Relaxed point defects in TiNb2C2 (C2/c)

Each is one defect in a periodic cell, named by the atoms that it adds and removes. Nearby atoms may have rearranged, and its site needn't be the most stable one. Unless it was free, the lattice is the bulk crystal's, which may come from another functional.

N in place of one C atom (C23NNb24Ti12), relaxed in PBEsol:
60
Lattice="-3.472 0 10.0964 -9.7385 -4.6757 5.0442 19.4771 0 -10.0884" pbc="T T T"
Ti 12.842 -0.651 -6.307
C 11.1 -0.783 -5.053
N 11.029 -3.91 -5.039
Ti 9.315 -4.029 -3.788
Nb 11.978 -2.329 -3.79
Nb 9.302 -0.664 -3.781
Nb 14.641 -0.658 -3.78
C 7.571 -3.899 -2.535
C 7.506 -0.774 -2.51
C 12.843 -0.782 -2.515
Nb 5.771 -4.017 -1.263
Nb 3.094 -2.353 -1.255
Nb 8.433 -2.35 -1.256
Ti 5.763 -0.643 -1.257
Ti 11.103 -0.65 -1.26
C 3.976 -3.904 0.009
C 9.309 -3.901 0.013
C 4.029 -0.777 -0.005
C 9.363 -0.773 -0.004
Ti 2.232 -4.032 1.26
Ti 7.568 -4.027 1.264
Nb -0.425 -2.326 1.257
Nb 4.896 -2.325 1.267
Nb 10.237 -2.322 1.267
Nb 2.233 -0.653 1.259
Nb 7.57 -0.659 1.27
Nb 12.909 -0.656 1.265
C -4.851 -3.898 2.521
C 0.492 -3.904 2.515
C 5.829 -3.899 2.521
C 0.439 -0.771 2.529
C 5.775 -0.78 2.541
C 11.112 -0.774 2.537
Nb -6.644 -4.016 3.794
Nb -1.303 -4.018 3.787
Nb 4.029 -4.022 3.784
Nb -3.969 -2.35 3.787
Nb 1.369 -2.349 3.78
Nb 6.7 -2.35 3.787
Ti -1.299 -0.644 3.783
Ti 4.03 -0.647 3.789
C -3.041 -0.773 5.038
C 2.289 -0.773 5.044
C -3.098 -3.9 5.059
C 2.239 -3.901 5.055
Ti -4.835 -4.035 6.314
Ti 0.499 -4.028 6.31
Nb -2.177 -2.323 6.318
Nb 3.162 -2.322 6.313
Nb 0.493 -0.654 6.318
C -6.576 -3.899 7.563
C -1.242 -3.901 7.565
C -1.302 -0.772 7.586
Nb -8.372 -4.015 8.832
Nb -3.036 -4.021 8.839
Nb -5.694 -2.353 8.827
Ti -3.028 -0.628 8.846
C -4.834 -3.904 10.107
C -4.771 -0.772 10.085
Ti -6.577 -4.027 11.36
